Relaxed structures from a DFT study of Te on Si's site at the coherent twin boundary on (111) in SiC (F-43m)

They can include metastable forms and reference structures, such as a clean host or a free molecule. Learned potentials proposed many of the starting structures, and made any amorphous part.

A guest at one site (C168Si167Te), relaxed in r2SCAN:
336
Lattice="9.2414 -5.3355 0 0 10.671 0 0 0 35.2273" pbc="T T T"
C 4.62 -2.666 1.868
C 7.701 -2.667 1.87
C 0 0.001 1.87
C 3.08 0.001 1.869
C 6.16 0.002 1.868
C 1.54 2.669 1.869
C 4.62 2.669 1.87
C 7.702 2.669 1.868
C 0 5.336 1.868
C 3.08 5.336 1.868
C 6.161 5.337 1.868
C 1.54 8.005 1.87
Si 6.159 -3.556 2.488
Si 1.542 -0.886 2.49
Si 4.62 -0.889 2.487
Si 7.701 -0.886 2.489
Si 0.002 1.78 2.49
Si 3.079 1.779 2.489
Si 6.164 1.781 2.489
Si 1.54 4.448 2.487
Si 4.623 4.45 2.489
Si 7.7 4.447 2.487
Si -0.001 7.114 2.488
Si 3.082 7.114 2.488
C 6.162 -3.552 4.38
C 1.543 -0.887 4.385
C 4.623 -0.886 4.382
C 7.701 -0.884 4.379
C 0.002 1.782 4.385
C 3.084 1.782 4.385
C 6.167 1.783 4.379
C 1.543 4.449 4.382
C 7.704 4.449 4.382
C 4.627 4.451 4.379
C 0.004 7.114 4.38
C 3.083 7.113 4.379
Si 7.7 -4.44 4.994
Si 6.165 -1.775 5.002
Si 9.238 -1.772 4.992
Si 1.542 0.892 4.993
Si 4.632 0.896 4.993
Si 7.704 0.892 4.998
Si 3.091 3.565 4.993
Si 6.163 3.559 5.001
Si 1.545 6.229 5.002
Si 4.623 6.228 4.998
Si 0.003 8.89 4.994
Si 3.083 8.888 4.992
C 7.696 -4.439 6.889
C 6.166 -1.774 6.899
C 9.238 -1.767 6.888
C 1.547 0.895 6.921
C 4.638 0.897 6.887
C 7.707 0.894 6.896
C 3.095 3.57 6.887
C 6.167 3.562 6.9
C 1.545 6.229 6.899
C 4.627 6.23 6.896
C 0.002 8.887 6.889
C 3.088 8.886 6.888
Si 4.634 -2.666 7.526
Si 7.705 -2.662 7.52
Si 3.119 -0.011 7.468
Si 6.174 0.002 7.523
Si 1.549 2.708 7.468
Si 4.628 2.674 7.519
Si 7.703 2.669 7.527
Si 0.007 5.348 7.526
Si 3.088 5.348 7.523
Si 6.162 5.339 7.527
Si 9.221 5.325 7.465
Si 1.546 8.005 7.52
C 4.647 -2.671 9.427
C 7.715 -2.661 9.424
C 3.227 -0.067 9.37
C 6.191 0.002 9.424
C 4.63 2.675 9.423
C 7.7 2.666 9.428
C 1.554 2.83 9.37
C 6.158 5.338 9.428
C 9.128 5.271 9.379
C 0.01 5.362 9.427
C 3.096 5.363 9.424
C 1.552 8.014 9.424
Si 6.173 -1.77 10.067
Si 9.206 -1.722 10.076
Te 1.549 0.896 10.093
Si 4.7 0.912 10.073
Si 7.712 0.896 10.07
Si 9.234 3.5 10.077
Si 3.139 3.616 10.073
Si 6.171 3.564 10.069
Si 1.552 6.233 10.067
Si 4.63 6.232 10.07
Si 7.647 6.249 10.077
Si 3.111 8.836 10.076
C 6.166 -1.773 11.949
C 4.626 0.894 11.95
C 6.166 3.561 11.948
C 1.546 6.229 11.949
C 7.704 -4.442 11.953
C 3.086 -1.774 11.951
C 7.706 0.893 11.95
C 0.005 3.562 11.951
C 3.086 3.561 11.95
C 4.625 6.229 11.95
C 0.004 8.895 11.953
C 1.54 0.89 12.145
Si 6.155 -3.549 12.597
Si 9.194 -3.523 12.642
Si 4.628 -0.888 12.595
Si 7.7 -0.88 12.594
Si 3.134 1.811 12.644
Si 6.174 1.787 12.593
Si 7.7 4.447 12.596
Si 1.543 4.454 12.595
Si 4.634 4.456 12.593
Si 0.002 7.107 12.597
Si 3.087 7.11 12.594
Si 1.545 9.726 12.642
C 6.16 -3.553 14.472
C 9.232 -3.55 14.498
C 4.621 -0.887 14.47
C 7.7 -0.887 14.472
C 3.088 1.785 14.497
C 6.162 1.782 14.471
C 1.541 4.447 14.47
C 4.623 4.448 14.471
C 7.703 4.449 14.47
C 0.002 7.114 14.472
C 3.08 7.114 14.472
C 1.541 9.772 14.498
Si 4.619 -2.666 15.105
Si 7.689 -2.66 15.121
Si 3.085 -0.002 15.116
Si 6.159 0.003 15.107
Si 1.54 2.675 15.116
Si 4.63 2.674 15.119
Si 7.703 2.669 15.105
Si -0.001 5.336 15.105
Si 3.081 5.335 15.107
Si 6.162 5.339 15.105
Si 9.235 5.333 15.118
Si 1.539 7.991 15.121
C 7.693 -2.666 16.995
C 3.077 -0.001 16.992
C 6.156 0 16.986
C 9.238 -0.002 16.986
C 1.536 2.668 16.992
C 4.62 2.669 16.993
C 7.698 2.667 16.986
C 3.077 5.334 16.986
C 6.158 5.336 16.986
C 9.237 5.334 16.992
C 1.536 7.998 16.995
C 4.616 8.003 16.986
Si 6.154 -1.777 17.62
Si 9.236 -1.779 17.621
Si 1.536 0.888 17.62
Si 4.618 0.889 17.619
Si 7.697 0.888 17.617
Si 3.078 3.557 17.619
Si 6.16 3.558 17.62
Si 9.237 3.555 17.62
Si 1.536 6.22 17.62
Si 4.616 6.224 17.617
Si 7.696 6.225 17.62
Si 3.076 8.89 17.621
C 6.153 -1.779 19.502
C 9.235 -1.78 19.502
C 1.534 0.887 19.502
C 4.615 0.888 19.502
C 7.695 0.887 19.5
C 3.075 3.555 19.502
C 6.156 3.556 19.502
C 9.235 3.555 19.502
C 1.534 6.221 19.502
C 4.615 6.223 19.5
C 7.695 6.223 19.502
C 3.074 8.89 19.502
Si 9.235 -3.559 20.129
Si 4.614 -0.891 20.13
Si 7.694 -0.891 20.128
Si 3.074 1.777 20.129
Si 6.155 1.777 20.128
Si 9.235 1.776 20.129
Si 1.534 4.444 20.13
Si 4.615 4.445 20.128
Si 7.695 4.445 20.13
Si 3.074 7.111 20.128
Si 6.154 7.113 20.129
Si 1.534 9.78 20.129
C 9.234 -3.559 22.014
C 4.613 -0.891 22.015
C 7.694 -0.891 22.014
C 3.074 1.776 22.014
C 6.154 1.776 22.014
C 9.234 1.776 22.014
C 1.533 4.444 22.015
C 4.614 4.444 22.014
C 7.694 4.444 22.014
C 3.074 7.112 22.014
C 6.154 7.112 22.014
C 1.533 9.78 22.014
Si 7.694 -2.67 22.64
Si 3.073 -0.002 22.64
Si 6.154 -0.002 22.64
Si 9.234 -0.002 22.64
Si 1.533 2.665 22.64
Si 4.614 2.666 22.639
Si 7.694 2.665 22.64
Si 3.074 5.333 22.64
Si 6.154 5.333 22.64
Si 9.235 5.333 22.64
Si 1.533 8.001 22.64
Si 4.613 8.001 22.64
C 7.694 -2.67 24.525
C 3.073 -0.002 24.525
C 6.154 -0.002 24.525
C 9.234 -0.002 24.525
C 1.533 2.665 24.525
C 4.614 2.666 24.525
C 7.694 2.665 24.525
C 3.074 5.333 24.525
C 6.154 5.333 24.525
C 9.234 5.333 24.525
C 1.533 8.001 24.525
C 4.614 8.001 24.525
Si 6.154 -1.781 25.156
Si 9.235 -1.781 25.156
Si 1.533 0.887 25.156
Si 4.614 0.887 25.156
Si 7.694 0.887 25.156
Si 3.074 3.555 25.156
Si 6.154 3.555 25.156
Si 9.235 3.555 25.156
Si 1.533 6.222 25.156
Si 4.614 6.223 25.156
Si 7.694 6.223 25.156
Si 3.074 8.89 25.156
C 6.155 -1.78 27.047
C 9.235 -1.78 27.047
C 1.534 0.887 27.048
C 4.615 0.887 27.047
C 7.695 0.887 27.048
C 3.074 3.555 27.047
C 6.155 3.555 27.047
C 9.235 3.555 27.047
C 1.534 6.223 27.047
C 4.615 6.223 27.048
C 7.695 6.223 27.047
C 3.074 8.891 27.047
Si 7.695 -2.67 27.672
Si 3.075 -0.002 27.672
Si 6.155 -0.002 27.672
Si 9.235 -0.002 27.671
Si 1.534 2.666 27.672
Si 4.615 2.666 27.672
Si 7.695 2.666 27.671
Si 3.074 5.334 27.672
Si 6.155 5.334 27.671
Si 9.235 5.334 27.672
Si 1.534 8.001 27.672
Si 4.615 8.002 27.671
C 7.696 -2.669 29.558
C 3.075 -0.002 29.558
C 6.156 -0.002 29.558
C 9.236 -0.001 29.558
C 1.535 2.666 29.558
C 4.615 2.666 29.558
C 7.696 2.666 29.558
C 3.075 5.334 29.558
C 6.156 5.334 29.558
C 9.236 5.334 29.558
C 1.535 8.002 29.558
C 4.615 8.002 29.558
Si 9.236 -3.558 30.184
Si 4.616 -0.891 30.184
Si 7.696 -0.891 30.184
Si 3.075 1.777 30.184
Si 6.156 1.777 30.184
Si 9.236 1.777 30.184
Si 1.535 4.445 30.184
Si 4.616 4.445 30.184
Si 7.696 4.445 30.184
Si 3.076 7.113 30.184
Si 6.156 7.113 30.184
Si 1.535 9.781 30.184
C 9.238 -3.558 32.07
C 4.617 -0.89 32.071
C 7.697 -0.89 32.07
C 3.076 1.778 32.07
C 6.157 1.778 32.07
C 9.237 1.778 32.07
C 1.536 4.445 32.071
C 4.617 4.445 32.07
C 7.697 4.445 32.071
C 3.077 7.113 32.07
C 6.157 7.113 32.07
C 1.536 9.781 32.07
Si 6.158 -1.779 32.695
Si 9.237 -1.78 32.695
Si 1.536 0.888 32.695
Si 4.617 0.889 32.695
Si 7.697 0.888 32.695
Si 3.077 3.556 32.695
Si 6.157 3.556 32.695
Si 9.238 3.556 32.695
Si 1.537 6.225 32.695
Si 4.617 6.224 32.695
Si 7.698 6.224 32.695
Si 3.076 8.892 32.695
C 6.159 -1.779 34.583
C 9.239 -1.779 34.583
C 1.538 0.889 34.584
C 4.618 0.889 34.583
C 7.699 0.889 34.583
C 3.078 3.557 34.583
C 6.158 3.557 34.583
C 9.239 3.557 34.583
C 1.538 6.225 34.583
C 4.618 6.225 34.583
C 7.699 6.225 34.583
C 3.078 8.893 34.583
Si 4.619 -2.667 35.206
Si 7.699 -2.668 35.206
Si 3.079 0 35.207
Si 6.158 0 35.206
Si 9.24 0 35.206
Si 1.539 2.669 35.207
Si 4.618 2.668 35.206
Si 7.7 2.669 35.206
Si 3.077 5.335 35.206
Si 6.16 5.336 35.206
Si 9.238 5.335 35.206
Si 1.538 8.003 35.206

A guest at one site (C168Si167Te), relaxed in r2SCAN:
336
Lattice="9.2414 -5.3355 0 0 10.671 0 0 0 35.2273" pbc="T T T"
C 7.686 -2.658 1.858
C 3.093 -0.007 1.88
C 6.159 0.004 1.875
C 9.239 -0.004 1.875
C 1.54 2.682 1.88
C 4.636 2.677 1.858
C 7.706 2.668 1.875
C 3.083 5.332 1.875
C 6.164 5.34 1.875
C 9.23 5.329 1.88
C 1.541 7.986 1.858
C 4.616 8.004 1.875
Si 9.229 -3.549 2.475
Si 4.626 -0.892 2.5
Si 7.695 -0.882 2.497
Si 3.093 1.786 2.474
Si 6.17 1.782 2.497
Si 9.239 1.77 2.497
Si 7.697 4.444 2.5
Si 1.54 4.452 2.5
Si 4.628 4.453 2.497
Si 3.083 7.105 2.497
Si 6.152 7.117 2.497
Si 1.541 9.768 2.475
C 9.005 -3.418 4.38
C 4.613 -0.884 4.4
C 7.674 -0.862 4.388
C 9.233 1.741 4.388
C 6.197 1.79 4.388
C 3.316 1.915 4.38
C 1.541 4.437 4.4
C 4.649 4.472 4.388
C 7.711 4.452 4.401
C 3.09 7.077 4.388
C 6.124 7.125 4.388
C 1.542 9.508 4.38
Te 1.54 0.889 4.698
Si 6.159 -1.776 5.023
Si 9.196 -1.707 5.046
Si 4.704 0.893 5.045
Si 7.701 0.89 5.016
Si 9.204 3.483 5.046
Si 3.125 3.628 5.045
Si 6.164 3.559 5.023
Si 1.541 6.223 5.023
Si 4.621 6.225 5.016
Si 7.618 6.23 5.046
Si 3.12 8.818 5.046
C 6.162 -1.779 6.913
C 9.238 -1.768 6.92
C 1.54 0.889 6.939
C 4.631 0.888 6.92
C 7.701 0.89 6.912
C 9.235 3.549 6.92
C 3.085 3.567 6.92
C 6.161 3.557 6.913
C 1.541 6.226 6.913
C 4.621 6.225 6.912
C 7.691 6.224 6.92
C 3.088 8.884 6.92
Si 7.699 -2.666 7.545
Si 3.095 -0.008 7.543
Si 1.54 2.685 7.543
Si 4.623 2.669 7.545
Si 9.227 5.327 7.543
Si 1.541 8.001 7.545
Si 4.628 -2.671 7.554
Si 6.168 -0.004 7.553
Si 7.694 2.664 7.553
Si 0.001 5.344 7.554
Si 3.08 5.344 7.553
Si 6.154 5.332 7.553
C 4.623 -2.669 9.443
C 7.701 -2.667 9.438
C 3.082 0 9.435
C 6.164 -0.001 9.443
C 1.54 2.67 9.435
C 4.621 2.668 9.438
C 7.699 2.667 9.443
C 0 5.339 9.443
C 3.081 5.339 9.443
C 6.159 5.334 9.443
C 9.24 5.335 9.436
C 1.54 8.004 9.438
Si 7.7 -4.446 10.065
Si 3.081 -1.779 10.065
Si 6.163 -1.779 10.069
Si 1.54 0.89 10.06
Si 4.622 0.89 10.065
Si 7.701 0.89 10.07
Si 0 3.559 10.065
Si 3.081 3.559 10.065
Si 6.159 3.556 10.069
Si 1.54 6.227 10.069
Si 4.621 6.225 10.07
Si 0 8.892 10.065
C 1.54 0.89 11.948
C 7.701 -4.446 11.951
C 3.081 -1.778 11.951
C 6.162 -1.778 11.953
C 4.621 0.889 11.951
C 7.701 0.89 11.954
C 0 3.557 11.951
C 3.08 3.557 11.951
C 6.16 3.557 11.953
C 1.54 6.226 11.953
C 4.621 6.225 11.954
C 0 8.893 11.951
Si 6.161 -3.557 12.581
Si 1.54 -0.888 12.579
Si 4.621 -0.889 12.58
Si 7.702 -0.889 12.581
Si 0 1.779 12.579
Si 3.08 1.779 12.579
Si 6.16 1.779 12.581
Si 1.54 4.447 12.58
Si 4.62 4.446 12.581
Si 7.701 4.447 12.58
Si 0 7.115 12.581
Si 3.08 7.115 12.581
C 6.161 -3.557 14.467
C 1.54 -0.889 14.465
C 4.621 -0.889 14.466
C 7.701 -0.889 14.467
C 0 1.779 14.465
C 3.08 1.779 14.465
C 6.16 1.779 14.467
C 1.54 4.447 14.466
C 4.62 4.446 14.467
C 7.701 4.447 14.466
C 0 7.115 14.467
C 3.08 7.115 14.467
Si 4.621 -2.667 15.094
Si 7.701 -2.668 15.094
Si 0 0 15.094
Si 3.08 0 15.094
Si 6.161 0 15.094
Si 1.54 2.668 15.094
Si 4.62 2.668 15.094
Si 7.701 2.668 15.094
Si 0 5.336 15.094
Si 3.08 5.336 15.094
Si 6.161 5.336 15.094
Si 1.54 8.004 15.094
C 4.621 -2.667 16.98
C 7.701 -2.667 16.98
C 0 0 16.98
C 3.08 0 16.98
C 6.161 0 16.98
C 1.54 2.668 16.98
C 4.62 2.668 16.98
C 7.701 2.668 16.98
C 0 5.336 16.98
C 3.08 5.336 16.98
C 6.161 5.336 16.98
C 1.54 8.004 16.98
Si 7.701 -4.446 17.608
Si 3.08 -1.778 17.608
Si 6.161 -1.778 17.608
Si 1.54 0.89 17.608
Si 4.62 0.89 17.608
Si 7.701 0.89 17.608
Si 0 3.557 17.608
Si 3.08 3.557 17.608
Si 6.16 3.557 17.608
Si 1.54 6.225 17.608
Si 4.62 6.225 17.608
Si 0 8.893 17.608
C 7.701 -4.446 19.494
C 3.08 -1.778 19.494
C 6.161 -1.778 19.494
C 1.54 0.89 19.494
C 4.62 0.89 19.494
C 7.701 0.89 19.494
C 0 3.557 19.494
C 3.08 3.557 19.494
C 6.161 3.557 19.494
C 1.54 6.225 19.494
C 4.62 6.225 19.494
C 0 8.893 19.494
Si 6.161 -3.557 20.122
Si 1.54 -0.889 20.122
Si 4.62 -0.889 20.122
Si 7.701 -0.889 20.122
Si 0 1.779 20.122
Si 3.08 1.779 20.122
Si 6.161 1.779 20.122
Si 1.54 4.447 20.122
Si 4.62 4.447 20.122
Si 7.701 4.447 20.122
Si 0 7.115 20.122
Si 3.08 7.115 20.122
C 6.161 -3.557 22.008
C 1.54 -0.889 22.008
C 4.62 -0.889 22.008
C 7.701 -0.889 22.008
C 0 1.779 22.008
C 3.08 1.779 22.008
C 6.161 1.779 22.008
C 1.54 4.447 22.008
C 4.62 4.447 22.008
C 7.701 4.447 22.008
C 0 7.114 22.008
C 3.08 7.114 22.008
Si 4.62 -2.667 22.636
Si 7.701 -2.667 22.636
Si 0 0 22.636
Si 3.08 0 22.636
Si 6.161 0 22.636
Si 1.54 2.668 22.636
Si 4.62 2.668 22.636
Si 7.701 2.668 22.636
Si 0 5.336 22.636
Si 3.08 5.336 22.636
Si 6.161 5.336 22.636
Si 1.54 8.004 22.636
C 4.62 -2.667 24.521
C 7.701 -2.667 24.521
C 0 0 24.521
C 3.08 0 24.521
C 6.161 0 24.521
C 1.54 2.668 24.521
C 4.62 2.668 24.521
C 7.701 2.668 24.521
C 0 5.336 24.521
C 3.08 5.336 24.521
C 6.161 5.336 24.521
C 1.54 8.004 24.521
Si 7.701 -4.446 25.154
Si 3.08 -1.778 25.154
Si 6.161 -1.778 25.154
Si 1.54 0.89 25.153
Si 4.62 0.89 25.154
Si 7.701 0.89 25.154
Si 0 3.557 25.154
Si 3.08 3.557 25.154
Si 6.161 3.557 25.154
Si 1.54 6.225 25.154
Si 4.62 6.225 25.154
Si 0 8.893 25.154
C 7.701 -4.446 27.045
C 3.08 -1.778 27.045
C 6.161 -1.778 27.045
C 1.54 0.89 27.044
C 4.62 0.89 27.045
C 7.701 0.89 27.045
C 0 3.557 27.045
C 3.08 3.557 27.045
C 6.161 3.557 27.045
C 1.54 6.225 27.045
C 4.62 6.225 27.045
C 0 8.893 27.045
Si 4.62 -2.667 27.671
Si 7.701 -2.667 27.671
Si 0 0 27.671
Si 3.08 0 27.671
Si 6.161 0 27.671
Si 1.54 2.668 27.671
Si 4.62 2.668 27.671
Si 7.701 2.668 27.671
Si 0 5.336 27.671
Si 3.08 5.336 27.671
Si 6.161 5.336 27.671
Si 1.54 8.004 27.671
C 4.621 -2.667 29.556
C 7.701 -2.668 29.557
C 0 0.001 29.556
C 3.08 0.001 29.556
C 6.161 0 29.556
C 1.54 2.668 29.556
C 4.62 2.668 29.557
C 7.701 2.668 29.556
C 0 5.336 29.556
C 3.08 5.336 29.556
C 6.161 5.336 29.556
C 1.54 8.004 29.557
Si 6.161 -3.557 30.185
Si 1.54 -0.888 30.185
Si 4.62 -0.889 30.184
Si 7.701 -0.889 30.185
Si 0.001 1.778 30.185
Si 3.08 1.778 30.185
Si 6.161 1.779 30.185
Si 1.54 4.446 30.184
Si 4.621 4.447 30.185
Si 7.702 4.447 30.184
Si 0 7.114 30.185
Si 3.081 7.114 30.185
C 6.16 -3.556 32.071
C 1.54 -0.888 32.072
C 4.619 -0.888 32.069
C 7.701 -0.889 32.071
C 0.001 1.778 32.072
C 3.08 1.778 32.072
C 6.161 1.779 32.071
C 1.54 4.445 32.069
C 4.621 4.447 32.071
C 7.703 4.448 32.069
C 0 7.114 32.071
C 3.081 7.114 32.071
Si 7.702 -4.445 32.698
Si 3.079 -1.778 32.698
Si 6.159 -1.777 32.697
Si 1.54 0.89 32.703
Si 4.62 0.891 32.698
Si 7.701 0.89 32.7
Si -0.001 3.556 32.698
Si 3.081 3.556 32.698
Si 6.163 3.559 32.697
Si 1.54 6.223 32.697
Si 4.621 6.225 32.7
Si 0.001 8.893 32.698
C 7.701 -4.443 34.585
C 6.155 -1.775 34.581
C 9.239 -1.78 34.584
C 1.54 0.89 34.595
C 4.621 0.893 34.584
C 7.701 0.89 34.588
C 3.083 3.556 34.584
C 6.167 3.561 34.581
C 1.54 6.218 34.581
C 4.621 6.225 34.588
C 0.003 8.891 34.585
C 3.078 8.891 34.584
Si 4.618 -2.665 35.213
Si 7.693 -2.663 35.204
Si 3.086 -0.003 35.214
Si 6.157 0.002 35.213
Si 1.54 2.675 35.214
Si 4.629 2.673 35.204
Si 7.704 2.67 35.213
Si 0.001 5.332 35.213
Si 3.08 5.332 35.213
Si 6.165 5.337 35.213
Si 9.236 5.333 35.214
Si 1.54 7.994 35.204
